Relaxed point defects in MnCl15O8Li31Se (P2)

Each is one defect in a periodic cell, named by the atoms that it adds and removes. Nearby atoms may have rearranged, and its site needn't be the most stable one. Unless it was free, the lattice is the bulk crystal's, which may come from another functional.

One Li vacancy (Cl30Li61Mn2O16Se2, net moment 9 μB), relaxed in r2SCAN:
111
Lattice="7.6569 0 7.6626 7.657 0 -7.6626 15.3138 12.8638 -0.0001" pbc="T T T"
Cl 9.436 1.936 -5.88
Li 15.314 6.335 -5.805
O 17.208 6.454 -5.772
Li 13.237 4.561 -5.674
Li 17.169 8.314 -5.73
Cl 21.026 10.963 -5.707
Li 22.975 12.556 -5.718
Li 7.658 1.872 -3.884
O 11.485 0.038 -3.831
Li 11.485 1.93 -3.831
Se 11.485 4.416 -3.831
Cl 15.314 4.429 -3.842
Li 13.438 6.334 -3.829
Li 17.189 6.334 -3.829
Cl 15.314 8.462 -3.834
Cl 19.142 8.466 -3.831
Li 19.142 10.949 -3.831
Li 22.967 10.893 -3.784
Li 21.056 12.809 -3.841
O 22.969 12.82 -3.847
Li 24.883 12.806 -3.823
Li 11.486 6.466 -2.094
Li 19.141 6.464 -2.094
Li 9.733 4.561 -1.989
Li 13.242 4.574 -1.986
Li 17.386 4.574 -1.986
Cl 17.259 10.963 -1.956
Li 22.959 12.781 -1.964
Cl 5.798 1.869 -1.855
Cl 9.515 1.87 -1.856
O 13.418 6.458 -1.891
O 17.21 6.458 -1.891
O 21.076 6.454 -1.89
Li 13.484 8.339 -1.887
Li 17.144 8.339 -1.888
Li 21.115 8.314 -1.933
Cl 21.074 10.939 -1.898
Cl 24.866 10.939 -1.899
Li 19.142 12.796 -1.914
Li 26.816 12.799 -1.916
Cl 13.534 1.936 -1.782
Li 15.314 6.413 -1.831
O 15.314 0.157 0
Li 3.761 1.848 -0.001
Li 11.552 1.848 0.001
Mn 15.314 1.931 0
Mn 7.657 1.961 0
Cl 15.314 4.294 0
Cl 7.657 4.39 0
Cl 11.48 4.391 0
Cl 19.148 4.391 0
Li 9.712 6.447 0
Li 20.916 6.447 0
Li 13.268 6.496 0
Li 17.359 6.496 0
Cl 11.485 8.448 -0.001
Cl 15.314 8.364 0
Cl 19.143 8.448 0.001
Cl 22.971 8.485 0
Li 19.2 10.876 0.004
Li 22.971 10.895 0
Li 26.741 10.876 -0.004
Li 17.25 12.53 -0.004
Li 28.691 12.53 0.004
O 19.121 12.805 0.002
Li 21.006 12.779 0.011
O 22.971 12.847 0
Li 24.936 12.779 -0.011
O 26.82 12.805 -0.002
Cl 13.533 1.936 1.782
Li 15.314 6.413 1.831
Cl 5.799 1.87 1.856
Cl 9.516 1.869 1.855
O 13.418 6.458 1.89
O 17.21 6.458 1.891
O 21.077 6.454 1.89
Li 13.484 8.339 1.887
Li 17.144 8.339 1.887
Li 21.116 8.314 1.933
Cl 21.076 10.939 1.899
Cl 24.867 10.939 1.898
Li 19.125 12.799 1.916
Li 26.799 12.796 1.914
Li 9.733 4.561 1.989
Li 13.242 4.574 1.986
Li 17.386 4.574 1.986
Cl 17.26 10.963 1.956
Li 22.982 12.781 1.964
Li 11.487 6.464 2.094
Li 19.141 6.466 2.094
O 11.485 0.037 3.831
Li 11.485 1.929 3.831
Se 11.485 4.415 3.831
Cl 15.314 4.429 3.842
Li 13.438 6.334 3.828
Li 17.19 6.334 3.829
Cl 15.313 8.462 3.834
Cl 19.142 8.467 3.831
Li 19.142 10.949 3.831
Li 22.974 10.893 3.784
Li 21.058 12.806 3.823
O 22.972 12.82 3.847
Li 24.885 12.809 3.841
Li 7.656 1.872 3.884
Li 13.237 4.561 5.674
Li 17.168 8.314 5.73
Cl 21.025 10.963 5.707
Li 22.966 12.556 5.718
Li 15.314 6.335 5.805
O 17.208 6.454 5.772
Cl 9.437 1.936 5.881
